Relaxed structures from a DFT study of interstitial H in a stack of amorphous Al2O3 between TiN(001) electrodes

They can include metastable forms and reference structures, such as a clean host or a free molecule. Learned potentials proposed many of the starting structures, and made any amorphous part.

A periodic cell (Al68N65O102Ti65), relaxed in r2SCAN:
300
Lattice="10.79 0 0 0 10.79 0 0.0712 -0.8978 25.9764" pbc="T T T"
Ti 8.68 0.582 0.037
N 8.269 2.688 0.037
Ti 10.263 3.053 0.026
Ti 9.486 7.301 0.029
N 0.816 7.669 0.045
N 6.648 0.183 0.056
Ti 2.041 1.389 0.084
Ti 5.454 6.495 0.064
N 7.453 6.887 0.077
Ti 2.894 8.131 0.093
N 9.093 9.319 0.056
Ti 0.327 9.677 0.093
Ti 4.612 10.57 0.089
Ti 7.074 8.949 0.161
N 3.718 3.963 2.048
Ti 3.3 6.028 2.033
N 8.701 0.639 2.144
Ti 10.764 1.056 2.119
N 2.054 1.472 2.106
Ti 4.132 1.899 2.065
N 6.207 2.305 2.082
Ti 8.277 2.719 2.144
N 10.353 3.13 2.099
Ti 1.641 3.548 2.064
Ti 5.797 4.378 2.107
N 7.865 4.789 2.109
Ti 9.934 5.201 2.106
N 1.226 5.614 2.072
N 5.381 6.454 2.12
N 9.528 7.276 2.141
Ti 0.819 7.677 2.139
N 2.887 8.108 2.125
Ti 4.962 8.532 2.137
N 0.401 9.76 2.144
Ti 2.463 10.179 2.095
N 4.547 10.609 2.119
Ti 6.631 0.247 2.16
Ti 7.454 6.855 2.16
N 7.04 8.946 2.153
Ti 9.126 9.345 2.187
N 10.77 1.087 4.231
Ti 2.055 1.502 4.202
N 4.135 1.919 4.21
Ti 6.21 2.329 4.239
N 8.285 2.745 4.234
Ti 10.36 3.165 4.218
N 1.643 3.578 4.208
Ti 3.715 3.992 4.201
N 5.793 4.404 4.207
N 9.945 5.233 4.227
Ti 1.236 5.649 4.243
N 3.3 6.062 4.211
Ti 5.366 6.477 4.221
Ti 2.89 8.135 4.234
N 4.962 8.555 4.228
N 2.47 10.216 4.217
Ti 4.534 10.639 4.223
N 6.625 0.259 4.261
Ti 8.706 0.675 4.269
Ti 7.869 4.819 4.252
N 7.456 6.894 4.264
Ti 9.528 7.301 4.282
N 0.81 7.72 4.268
Ti 7.036 8.971 4.28
N 9.11 9.385 4.291
Ti 0.402 9.797 4.256
N 4.538 -0.129 6.33
Ti 10.772 1.123 6.348
N 2.055 1.534 6.322
Ti 4.129 1.956 6.344
N 6.211 2.356 6.328
Ti 8.287 2.773 6.341
Ti 1.651 3.621 6.347
N 3.717 4.015 6.294
Ti 5.775 4.421 6.306
N 7.875 4.849 6.346
Ti 9.972 5.278 6.348
N 5.378 6.505 6.338
N 2.884 8.164 6.346
Ti 4.956 8.579 6.326
Ti 2.461 10.248 6.341
Ti 6.619 0.278 6.364
N 8.697 0.704 6.384
N 10.364 3.201 6.37
N 1.234 5.683 6.366
Ti 3.305 6.073 6.383
Ti 7.459 6.936 6.386
N 9.529 7.34 6.402
Ti 0.804 7.744 6.395
N 7.032 8.998 6.37
Ti 9.109 9.416 6.396
N 0.393 9.829 6.352
Ti 3.792 4.007 8.331
Ti 4.463 -0.141 8.374
Ti 8.758 0.807 8.432
Ti 1.999 1.521 8.369
Ti 6.263 2.42 8.362
N 5.809 4.433 8.418
Ti 7.877 4.815 8.381
Ti 1.212 5.711 8.418
Ti 5.394 6.518 8.386
Ti 2.978 8.249 8.403
N 4.959 8.609 8.441
Ti 6.922 9.037 8.407
Ti 0.419 9.919 8.377
N 10.771 1.155 8.502
N 4.125 1.964 8.534
N 8.291 2.805 8.51
Ti 10.314 3.235 8.469
N 1.651 3.647 8.515
N 9.945 5.307 8.457
Ti 9.513 7.301 8.451
N 2.449 10.286 8.47
N 6.601 0.32 8.558
N 3.358 6.097 8.585
N 7.433 6.953 8.618
N 9.093 9.456 8.591
N 0.806 7.783 8.721
O 4.608 0.065 10.524
Al 6.531 0.308 10.534
O 2.152 1.777 10.547
O 6.053 2.281 10.515
Al 1.67 3.696 10.524
O 3.6 3.919 10.453
Al 3.598 5.822 10.514
O 2.887 8.342 10.533
O 8.484 0.513 10.62
Al 4.118 2.03 10.553
O 10.643 3.578 10.565
O 7.833 5.003 10.587
O 5.4 6.429 10.57
Al 7.348 6.87 10.562
Al 1.111 8.204 10.567
O 7.04 9.216 10.575
Al 8.979 9.474 10.576
O 0.25 9.817 10.569
O 1.689 5.612 10.65
O 9.163 7.566 10.66
Al 1.184 0.413 11.263
Al 6.82 3.664 11.349
Al 9.358 4.385 11.427
Al 3.767 9.559 11.48
O 8.341 2.973 12.013
O 10.711 1.322 12.105
Al 8.885 1.28 12.179
O 0.706 7.609 12.182
O 2.417 -0.374 12.28
O 3.528 6.211 12.29
O 7.08 7.275 12.315
O 6.553 0.221 12.375
O 4.246 2.052 12.37
O 1.731 3.819 12.544
O 5.941 4.633 12.531
Al 1.715 6.02 12.458
Al 5.408 6.4 12.469
Al 9.631 7.366 12.477
O 8.858 9.32 12.452
O 9.802 5.587 12.582
Al 6.876 9.137 12.584
O 4.929 8.875 12.682
Al 0.643 2.494 13.171
Al 5.394 1.098 13.405
Al 3.142 2.961 13.354
O 8.957 0.79 13.919
O 1.999 1.705 13.931
Al 2.382 -0.179 14.183
O 6.197 2.353 14.234
O 10.264 3.273 14.218
Al 5.771 3.992 14.171
O 1.196 6.162 14.16
O 5.374 6.835 14.248
O 9.773 7.928 14.25
Al 4.333 8.279 14.321
O 2.646 8.671 14.319
Al 9.104 9.752 14.287
O 3.973 4.112 14.386
O 4.21 0.272 14.475
Al 0.939 8.065 14.515
O 7.216 9.464 14.472
O 0.576 10.024 14.473
Al 0.209 4.866 14.823
Al 9.379 1.949 15.145
O 6.923 4.875 15.176
Al 6.687 6.645 15.521
O 9.688 5.443 15.826
O 1.363 4.06 15.962
Al 3.216 4.322 16.035
Al 9.418 7.277 16.043
O 4.931 8.733 16.002
Al 6.397 9.785 16.028
O 8.149 2.69 16.122
O 9.384 10.093 16.149
Al 0.474 -0.203 16.198
O 2.368 0.132 16.217
O 10.715 1.55 16.237
Al 8.274 4.472 16.234
O 3.323 6.171 16.179
O 0.403 7.907 16.216
Al 4.039 0.907 16.266
O 5.907 0.667 16.423
O 3.683 2.632 16.422
O 5.749 6.302 17.036
Al 6.722 2.068 17.147
Al 0.717 2.849 17.156
Al 4.296 7.484 17.177
Al 2.316 6.081 17.639
O 7.14 9.353 17.593
Al 8.901 9.666 17.807
O 5.609 3.261 17.949
O 7.842 4.557 17.912
O 2.609 7.833 17.892
O 0.741 10.074 17.908
O 3.065 4.531 17.966
Al 0.741 8.178 18.009
Al 6.138 4.976 18.124
O 0.69 6.213 18.116
O 9.529 8.027 18.058
O 3.985 0.879 18.219
O 10.233 3.648 18.18
Al 2.178 0.361 18.334
O 1.792 2.115 18.28
Al 3.59 2.832 18.329
O 7.799 1.568 18.478
O 4.941 7.768 18.885
Al 8.732 2.983 19.021
Al 10.737 5.08 19.111
Al 6.353 8.748 19.088
O 8.916 -0.487 19.458
O 5.502 5.214 19.765
O 5.801 -0.619 19.904
O 0.439 8.255 19.858
Al 7.186 0.542 19.963
O 9.481 5.908 20.004
Al 9.417 7.76 19.97
O 7.545 7.903 20.049
O 2.58 0.135 20.058
Al 4.418 0.715 20.115
O 9.946 2.058 20.249
O 3.894 2.95 20.162
O 5.938 1.705 20.264
O 7.717 3.689 20.326
Al 4.654 6.698 20.281
Al 5.809 3.448 20.397
O 1.01 4.422 20.383
O 2.882 6.702 20.484
Al 9.646 0.382 20.843
Al 1.755 8.054 20.984
Al 8.612 4.927 21.189
Al 0.258 3.027 21.263
Al 1.917 5.51 21.442
O 8.005 0.37 21.577
O 5.356 7.468 21.696
Al 2.076 0.324 21.793
Al 7.329 7.64 21.837
O 9.202 7.986 21.831
O 0.185 0.084 21.916
O 3.929 0.968 21.977
O 1.714 2.326 22.02
Al 3.71 2.968 22.017
O 2.397 9.278 22.029
O 9.873 4.082 22.103
O 7.454 5.844 22.102
O 0.968 6.846 22.094
O 5.519 3.612 22.153
O 3.154 4.755 22.391
Al 6.576 4.641 23.144
Al 10.421 7.54 23.051
O 6.783 8.829 23.148
Al 7.417 -0.194 23.178
Al 5.011 8.209 23.289
Al 10.724 0.084 23.791
O 1.929 0.293 23.823
Al 4.408 0.83 23.759
O 3.348 7.388 23.807
O 6.197 0.918 23.852
Al 1.593 2.575 23.925
O 3.519 2.567 23.85
Al 9.892 4.431 23.885
Al 3.662 5.595 23.867
O 0.491 8.892 23.929
Al 2.419 9.178 23.85
O 4.272 9.742 23.883
O 8.957 -0.277 24.008
O 10.659 1.949 23.991
O 8.02 4.023 23.98
O 0.995 4.318 23.955
O 5.426 5.687 23.962
O 9.74 6.246 24
N 3.358 5.141 25.706
N 4.214 0.933 25.845
N 10.837 0.091 25.949
Ti 6.355 1.364 25.932
N 1.722 2.574 25.923
N 5.866 3.46 25.925
N 9.975 4.267 25.907
Ti 1.258 4.757 25.938
N 2.519 9.233 25.882
Ti 3.87 3.022 25.951
Ti 7.876 3.857 25.953
N 5.09 7.655 25.967

A periodic cell (Al68N65O102Ti65), relaxed in HSE06:
300
Lattice="10.79 0 0 0 10.79 0 0.0712 -0.8978 25.9764" pbc="T T T"
Ti 6.315 2.337 0.017
N 8.299 2.719 0.047
Ti 3.854 3.938 0.007
Ti 7.804 4.776 0.013
N 0.837 7.708 0.022
N 6.683 0.215 0.067
Ti 8.687 0.606 0.095
Ti 2.065 1.422 0.118
Ti 10.264 3.113 0.056
Ti 1.224 5.721 0.061
Ti 5.488 6.468 0.095
N 7.475 6.918 0.12
Ti 9.546 7.345 0.076
Ti 2.861 8.178 0.119
N 9.111 9.355 0.052
Ti 0.338 9.691 0.144
Ti 4.661 10.652 0.125
Ti 7.143 8.969 0.167
Ti 3.335 6.048 2.003
Ti 0.033 1.112 2.127
N 2.078 1.484 2.124
Ti 4.118 1.901 2.064
N 6.231 2.315 2.095
Ti 8.344 2.722 2.142
N 10.375 3.149 2.095
Ti 1.63 3.566 2.065
N 3.741 3.979 2.055
Ti 5.831 4.41 2.116
N 7.888 4.797 2.121
Ti 9.954 5.185 2.11
N 1.25 5.636 2.087
N 5.41 6.465 2.129
N 9.553 7.283 2.149
Ti 0.854 7.68 2.13
N 2.913 8.119 2.135
Ti 5.006 8.541 2.132
Ti 2.523 10.191 2.078
N 4.567 10.621 2.134
Ti 6.628 0.233 2.164
N 8.732 0.656 2.157
Ti 7.466 6.889 2.167
N 7.062 8.958 2.152
Ti 9.127 9.358 2.193
N 0.432 9.775 2.163
N 10.788 1.07 4.224
Ti 2.064 1.453 4.184
N 4.153 1.9 4.207
Ti 6.26 2.335 4.229
N 8.31 2.724 4.219
Ti 10.343 3.158 4.178
N 1.663 3.558 4.195
Ti 3.775 3.953 4.195
N 5.807 4.387 4.205
Ti 7.849 4.775 4.242
N 9.965 5.214 4.2
Ti 1.292 5.667 4.205
N 3.325 6.043 4.199
Ti 5.359 6.437 4.202
N 7.474 6.879 4.245
N 0.828 7.698 4.249
Ti 2.891 8.146 4.208
N 4.989 8.54 4.201
Ti 0.444 9.752 4.234
N 2.498 10.204 4.206
Ti 4.547 10.643 4.2
N 6.648 0.235 4.252
Ti 8.735 0.666 4.266
Ti 9.57 7.279 4.268
Ti 7.059 8.956 4.271
N 9.128 9.368 4.287
N 4.562 -0.176 6.302
Ti 6.646 0.179 6.343
Ti 10.796 1.076 6.324
N 2.076 1.48 6.281
Ti 4.13 1.944 6.328
N 6.222 2.311 6.289
Ti 8.297 2.714 6.333
N 10.381 3.148 6.335
Ti 1.682 3.566 6.309
N 3.729 3.97 6.262
Ti 5.755 4.397 6.283
N 7.885 4.808 6.314
Ti 10.019 5.23 6.294
N 1.245 5.631 6.291
N 5.382 6.456 6.298
N 9.563 7.282 6.341
N 2.899 8.108 6.323
Ti 4.989 8.517 6.291
N 7.053 8.939 6.329
N 0.412 9.779 6.329
Ti 2.489 10.21 6.348
N 8.72 0.651 6.354
Ti 3.289 5.985 6.373
Ti 7.491 6.922 6.359
Ti 0.821 7.689 6.373
Ti 9.116 9.357 6.353
Ti 4.45 -0.249 8.321
Ti 1.986 1.383 8.306
Ti 6.317 2.392 8.292
Ti 3.811 3.947 8.293
Ti 7.887 4.727 8.315
Ti 1.23 5.671 8.321
Ti 5.387 6.442 8.311
Ti 9.543 7.209 8.341
Ti 6.95 8.946 8.336
Ti 8.815 0.74 8.374
Ti 10.265 3.213 8.404
N 5.814 4.379 8.41
N 9.954 5.237 8.386
Ti 2.946 8.211 8.382
N 4.981 8.529 8.418
Ti 0.493 9.754 8.354
N 6.634 0.231 8.514
N 10.792 1.067 8.469
N 4.146 1.893 8.478
N 8.318 2.722 8.504
N 1.644 3.578 8.465
N 2.465 10.202 8.497
N 3.357 6.03 8.565
N 7.455 6.864 8.577
N 0.81 7.678 8.628
N 9.135 9.344 8.556
O 4.652 -0.058 10.442
Al 6.569 0.368 10.392
O 2.185 1.597 10.426
Al 4.121 1.901 10.402
Al 1.631 3.49 10.394
O 3.514 3.882 10.411
O 6.09 2.229 10.457
O 10.601 3.572 10.476
Al 3.525 5.865 10.479
Al 7.199 6.803 10.474
O 2.812 8.121 10.527
O 7.225 8.79 10.472
Al 9.136 9.311 10.532
O 8.512 0.339 10.576
O 7.864 4.994 10.598
O 5.395 6.406 10.599
O 0.29 9.61 10.579
O 1.563 5.813 10.732
Al 0.918 7.77 10.678
O 9.688 7.498 10.866
Al 1.222 0.233 11.159
Al 6.832 3.638 11.3
Al 3.771 9.383 11.347
Al 9.369 4.344 11.425
O 8.357 2.889 11.917
O 10.722 1.121 12.022
Al 8.911 1.183 12.109
O 6.621 0.039 12.168
O 4.333 1.896 12.212
O 1.661 3.421 12.207
O 2.473 10.298 12.208
O 3.57 6.005 12.295
O 7.263 7.091 12.337
Al 6.856 8.991 12.263
O 5.06 8.609 12.393
O 5.957 4.581 12.548
Al 1.823 5.889 12.544
Al 5.337 6.453 12.506
O 8.706 9.166 12.524
Al 9.177 7.27 12.72
O 0.969 7.513 12.665
O 9.753 5.448 12.815
Al 3.097 2.779 12.98
Al 0.595 2.283 13.121
Al 5.524 0.949 13.184
O 8.877 0.634 13.841
O 2.05 1.605 13.831
O 6.383 2.16 14.029
Al 5.699 3.702 14.044
O 1.474 5.017 14.013
Al 2.678 -0.169 14.084
O 4.497 -0.099 14.093
O 10.125 2.945 14.154
O 3.904 3.653 14.266
O 5.192 6.995 14.27
Al 1.324 8.282 14.257
O 2.992 8.764 14.327
Al 8.583 9.677 14.329
Al 4.791 8.822 14.368
Al 10.589 4.674 14.46
O 6.776 9.418 14.531
O 9.311 7.979 14.559
O 0.827 9.979 14.669
Al 9.106 1.659 15.282
O 6.258 4.737 15.37
Al 2.619 4.08 15.467
O 9.404 5.462 15.529
O 0.885 7.166 15.547
Al 4.933 5.952 15.611
O 3.207 5.663 15.931
O 2.704 0.483 15.961
O 0.924 3.964 16.04
Al 9.962 7.146 16.098
O 8.396 -0.107 16.151
Al 0.998 0.091 16.157
Al 7.931 4.712 16.163
Al 6.438 10.087 16.249
O 8.116 2.875 16.273
O 4.913 9.066 16.288
O 10.592 1.427 16.361
O 5.803 1.018 16.637
Al 4.017 1.338 16.767
O 3.462 3.057 16.864
Al 1.819 6.241 16.937
O 5.174 6.52 17.23
O 9.882 8.607 17.234
Al 0.36 2.885 17.274
Al 6.826 2.254 17.42
O 7.739 5.694 17.544
Al 4.212 8.005 17.533
O 2.457 7.803 17.639
O 1.094 -0.602 17.803
O 0.192 6.544 17.763
O 7.069 9.431 17.848
Al 8.792 9.883 17.77
O 6.007 3.638 18.139
Al 0.747 8.389 18.115
Al 6.189 5.434 18.21
O 1.928 4.946 18.284
O 3.831 0.77 18.411
O 1.527 2.199 18.407
O 10.074 3.766 18.387
Al 2.853 3.476 18.594
Al 2.091 0.551 18.692
O 7.899 1.504 18.72
Al 0.221 5.273 19.094
O 4.787 8.091 19.197
Al 8.919 2.849 19.369
Al 6.321 8.903 19.366
O 9.285 9.972 19.52
O 5.47 5.509 19.819
O 0.485 8.318 19.882
O 9.644 6.172 20.036
O 5.742 1.923 20.131
O 3.741 3.313 20.115
O 5.758 -0.458 20.163
Al 4.323 0.77 20.228
Al 6.992 0.79 20.213
Al 5.704 3.693 20.178
O 7.765 3.896 20.152
O 7.552 8.009 20.2
O 2.486 0.253 20.301
Al 9.445 8.012 20.261
O 10.005 1.958 20.448
Al 4.52 6.851 20.527
O 0.906 4.48 20.627
O 2.798 6.748 20.706
Al 9.655 0.252 20.947
Al 8.66 5.124 21.07
Al 1.722 8.039 21.16
Al 0.197 3.066 21.517
O 7.983 0.36 21.592
O 5.366 7.563 21.9
Al 2.02 0.389 21.998
O 3.991 1.121 22.009
O 5.566 3.729 22.007
Al 1.637 5.407 21.982
Al 7.278 7.7 21.989
O 9.175 8.19 22.019
O 0.165 0.055 22.051
O 1.725 2.328 22.076
Al 3.779 3.105 22.061
O 9.664 4.103 22.1
O 7.497 5.92 22.085
O 2.368 9.328 22.12
O 0.831 6.95 22.249
O 3.221 4.838 22.483
Al 6.611 4.693 23.09
Al 10.357 7.674 23.248
Al 7.409 -0.196 23.311
O 6.839 8.835 23.348
O 0.953 4.42 23.593
Al 5.072 8.162 23.634
Al 4.427 0.887 23.811
Al 10.729 0.143 23.913
O 1.987 0.364 23.885
O 6.215 0.974 23.864
O 3.572 2.65 23.877
Al 1.626 2.652 23.949
Al 9.797 4.501 23.881
Al 3.734 5.644 23.948
O 3.312 7.407 23.894
Al 2.463 9.214 23.924
O 4.299 9.785 23.931
O 10.682 2.027 23.971
O 7.974 4.067 24.025
O 5.488 5.718 23.977
O 9.667 6.303 24.045
O 0.509 8.988 24.033
O 8.969 -0.213 24.054
N 3.386 5.173 25.741
N 5.148 7.722 25.84
N 4.238 0.975 25.86
N 1.741 2.652 25.893
N 5.886 3.494 25.938
N 10.034 4.296 25.865
N 2.543 9.289 25.915
N 10.859 0.154 25.963

A periodic cell (Al68HN65O102Ti65, net moment 0.7 μB), relaxed in HSE06:
301
Lattice="10.79 0 0 0 10.79 0 0.0712 -0.8978 25.9764" pbc="T T T"
Ti 6.3 2.287 0.018
N 8.274 2.692 0.048
Ti 3.832 3.922 0.015
Ti 7.784 4.748 0.007
N 0.815 7.677 0.048
N 5.035 8.559 0.005
N 6.657 0.173 0.063
Ti 8.659 0.578 0.088
Ti 2.054 1.383 0.125
Ti 10.238 3.075 0.068
Ti 5.451 6.481 0.105
N 7.454 6.898 0.131
Ti 9.517 7.314 0.079
Ti 2.864 8.143 0.136
N 9.087 9.325 0.073
Ti 0.319 9.664 0.144
Ti 4.644 10.583 0.128
Ti 7.104 8.943 0.195
Ti 3.322 6.013 2.008
Ti 0.015 1.075 2.131
N 2.062 1.466 2.128
Ti 4.105 1.895 2.069
N 6.214 2.294 2.099
Ti 8.321 2.702 2.147
N 10.361 3.128 2.105
Ti 1.625 3.536 2.078
N 3.728 3.956 2.066
Ti 5.814 4.385 2.134
N 7.873 4.775 2.125
Ti 9.935 5.178 2.12
N 1.232 5.613 2.071
N 5.391 6.441 2.142
N 2.897 8.098 2.143
Ti 2.498 10.181 2.085
N 4.552 10.601 2.136
Ti 6.615 0.218 2.172
N 8.715 0.635 2.159
Ti 7.449 6.863 2.178
N 9.537 7.266 2.155
Ti 0.832 7.666 2.156
Ti 4.99 8.511 2.162
N 7.047 8.939 2.17
Ti 9.12 9.338 2.207
N 0.418 9.751 2.162
N 10.78 1.062 4.228
Ti 2.058 1.45 4.192
N 4.149 1.893 4.21
Ti 6.26 2.314 4.231
N 8.301 2.716 4.228
Ti 10.331 3.151 4.187
N 1.657 3.552 4.199
Ti 3.766 3.951 4.204
N 5.802 4.38 4.211
N 9.957 5.206 4.21
Ti 1.278 5.652 4.241
N 3.317 6.033 4.208
Ti 5.356 6.443 4.216
Ti 2.891 8.133 4.22
N 4.982 8.533 4.222
Ti 0.436 9.75 4.239
N 2.488 10.197 4.21
Ti 4.537 10.627 4.211
N 6.642 0.229 4.261
Ti 8.727 0.668 4.273
Ti 7.85 4.763 4.262
N 7.467 6.871 4.255
Ti 9.551 7.262 4.278
N 0.817 7.691 4.25
Ti 7.048 8.958 4.286
N 9.12 9.361 4.292
N 4.563 -0.17 6.309
Ti 6.646 0.19 6.348
Ti 10.796 1.082 6.326
N 2.078 1.486 6.287
Ti 4.14 1.949 6.334
N 6.225 2.315 6.3
Ti 8.297 2.718 6.342
N 10.383 3.156 6.345
Ti 1.683 3.57 6.31
N 3.731 3.974 6.271
Ti 5.759 4.395 6.282
N 7.889 4.81 6.329
Ti 10.015 5.235 6.303
N 1.248 5.638 6.309
N 5.384 6.46 6.314
N 2.899 8.117 6.328
Ti 4.988 8.522 6.296
N 7.054 8.946 6.343
N 0.414 9.787 6.327
Ti 2.486 10.222 6.342
N 8.72 0.66 6.36
Ti 3.296 5.989 6.375
Ti 7.491 6.923 6.373
N 9.563 7.288 6.357
Ti 0.823 7.702 6.351
Ti 9.118 9.367 6.359
Ti 4.461 -0.222 8.329
Ti 1.998 1.416 8.311
Ti 6.324 2.394 8.311
Ti 3.821 3.953 8.3
Ti 7.903 4.746 8.336
Ti 1.232 5.668 8.322
Ti 5.407 6.459 8.333
Ti 0.496 9.795 8.345
Ti 8.817 0.755 8.383
Ti 10.282 3.221 8.423
N 5.825 4.387 8.407
N 9.963 5.255 8.394
Ti 9.541 7.229 8.361
Ti 2.964 8.231 8.38
N 4.987 8.547 8.425
Ti 6.949 8.97 8.353
N 6.643 0.249 8.525
N 10.799 1.088 8.471
N 4.158 1.912 8.491
N 8.326 2.739 8.513
N 1.656 3.596 8.477
N 9.141 9.374 8.548
N 2.473 10.228 8.481
N 3.365 6.046 8.553
N 7.47 6.889 8.589
N 0.823 7.704 8.582
O 4.662 -0.027 10.44
Al 6.588 0.341 10.43
O 2.208 1.632 10.417
Al 4.148 1.913 10.445
Al 1.663 3.491 10.435
O 3.528 3.922 10.404
O 6.106 2.239 10.468
O 10.639 3.602 10.491
Al 3.552 5.859 10.461
O 5.411 6.404 10.532
Al 7.225 6.838 10.495
O 2.792 8.202 10.498
O 7.228 8.877 10.483
Al 9.131 9.359 10.536
O 0.303 9.657 10.539
O 8.531 0.391 10.58
O 7.9 5.019 10.593
Al 0.933 7.822 10.573
O 1.577 5.907 10.727
O 9.725 7.529 10.75
Al 1.248 0.264 11.14
Al 6.864 3.656 11.293
Al 3.777 9.423 11.339
Al 9.414 4.395 11.452
O 8.391 2.944 11.934
O 10.781 1.18 11.999
Al 8.975 1.257 12.087
O 6.62 0.051 12.205
O 3.603 6.112 12.247
O 2.489 10.345 12.187
O 4.331 1.919 12.256
O 1.736 3.471 12.26
O 7.207 7.13 12.299
O 5.03 8.628 12.383
Al 6.896 8.994 12.357
O 5.954 4.59 12.502
Al 1.865 6.048 12.528
Al 5.396 6.438 12.454
O 8.805 9.174 12.478
O 0.796 7.602 12.639
Al 9.604 7.382 12.651
O 9.887 5.516 12.776
Al 0.684 2.298 13.133
Al 3.171 2.864 13.1
Al 5.513 0.944 13.242
O 8.958 0.716 13.792
O 2.129 1.622 13.853
O 1.637 5.249 14.033
Al 2.662 -0.168 14.068
O 4.505 -0.21 14.103
O 6.288 2.199 14.106
Al 5.798 3.825 14.086
O 10.265 3.028 14.155
O 5.306 6.961 14.207
Al 4.558 8.648 14.247
O 2.806 8.716 14.226
O 3.997 3.805 14.334
Al 1.067 8.353 14.334
Al 8.753 9.769 14.334
Al 10.804 4.731 14.485
O 9.68 8.135 14.473
O 6.97 9.465 14.509
O 0.83 10.121 14.678
O 6.77 4.82 15.17
Al 9.287 1.615 15.302
O 9.573 5.451 15.527
Al 6.361 6.536 15.527
Al 2.886 4.415 15.593
O 0.848 7.239 15.674
H 7.77 7.28 15.799
O 2.781 0.502 16.001
O 1.111 4.155 16.041
O 8.793 -0.06 16.096
Al 9.889 7.16 16.122
O 4.865 8.748 16.104
Al 6.219 9.928 16.107
Al 1.06 0.189 16.177
Al 8.226 4.539 16.176
O 10.798 1.605 16.324
O 8.223 2.734 16.256
O 3.243 5.984 16.276
O 5.789 0.895 16.568
Al 4.049 1.426 16.792
O 3.536 3.165 16.917
Al 1.675 6.245 17.028
O 5.55 6.363 17.065
Al 4.089 7.455 17.209
Al 6.89 2.097 17.314
Al 0.542 3.024 17.264
O 9.829 8.564 17.306
O 7.913 5.304 17.659
O 7.054 9.452 17.661
Al 8.794 9.921 17.705
O 1.062 -0.554 17.796
O 0.082 6.502 17.824
O 2.369 7.794 17.763
O 6.03 3.405 18.102
Al 6.276 5.179 18.127
Al 0.722 8.423 18.101
O 3.863 0.848 18.436
O 1.593 2.216 18.433
O 10.098 3.716 18.36
O 1.855 4.892 18.354
Al 2.894 3.483 18.641
Al 2.125 0.553 18.675
O 7.908 1.403 18.674
O 4.779 7.873 18.921
Al 0.124 5.235 19.091
Al 6.251 8.792 19.124
Al 8.904 2.794 19.304
O 9.22 9.977 19.493
O 5.461 5.357 19.708
O 0.436 8.346 19.873
O 5.724 -0.581 20.017
Al 7.001 0.638 20.137
O 9.609 6.123 20.074
O 7.513 7.982 20.066
Al 4.336 0.712 20.227
O 5.782 1.814 20.244
O 3.761 3.277 20.167
Al 5.741 3.581 20.218
O 7.774 3.8 20.195
Al 9.4 7.985 20.179
O 2.486 0.202 20.288
Al 4.553 6.775 20.315
O 9.999 1.942 20.427
O 0.901 4.468 20.609
O 2.808 6.753 20.623
Al 9.649 0.231 20.917
Al 8.654 5.054 21.105
Al 1.71 8.098 21.091
Al 0.201 3.055 21.472
O 7.97 0.3 21.565
Al 1.837 5.554 21.625
O 5.325 7.516 21.719
Al 7.253 7.676 21.86
O 0.155 0.029 22.037
Al 2.019 0.381 21.993
O 3.95 1.076 22.022
O 5.543 3.709 22.04
O 9.141 8.134 21.954
O 1.694 2.328 22.109
Al 3.757 3.076 22.078
O 9.717 4.085 22.147
O 7.462 5.893 22.059
O 2.385 9.311 22.115
O 0.876 6.933 22.172
O 3.15 4.81 22.481
Al 6.591 4.687 23.104
Al 10.36 7.615 23.167
O 6.75 8.835 23.192
Al 7.391 -0.216 23.259
Al 4.99 8.222 23.356
Al 4.413 0.87 23.821
Al 10.701 0.102 23.903
O 1.952 0.323 23.89
O 6.201 0.94 23.866
O 3.551 2.623 23.892
O 0.942 4.354 23.927
Al 9.83 4.474 23.922
Al 3.698 5.628 23.936
O 3.345 7.406 23.852
Al 2.425 9.195 23.926
O 4.273 9.771 23.914
O 8.935 -0.266 24.047
O 10.655 1.968 24.013
Al 1.589 2.624 23.995
O 7.969 4.067 24.033
O 5.456 5.704 23.978
O 9.685 6.282 24.043
O 0.486 8.929 24.011
N 3.364 5.15 25.737
N 4.221 0.94 25.866
N 1.731 2.59 25.944
N 9.977 4.274 25.928
N 2.528 9.25 25.912
N 10.836 0.109 25.971
N 5.865 3.468 25.955
Ti 1.265 4.802 25.968
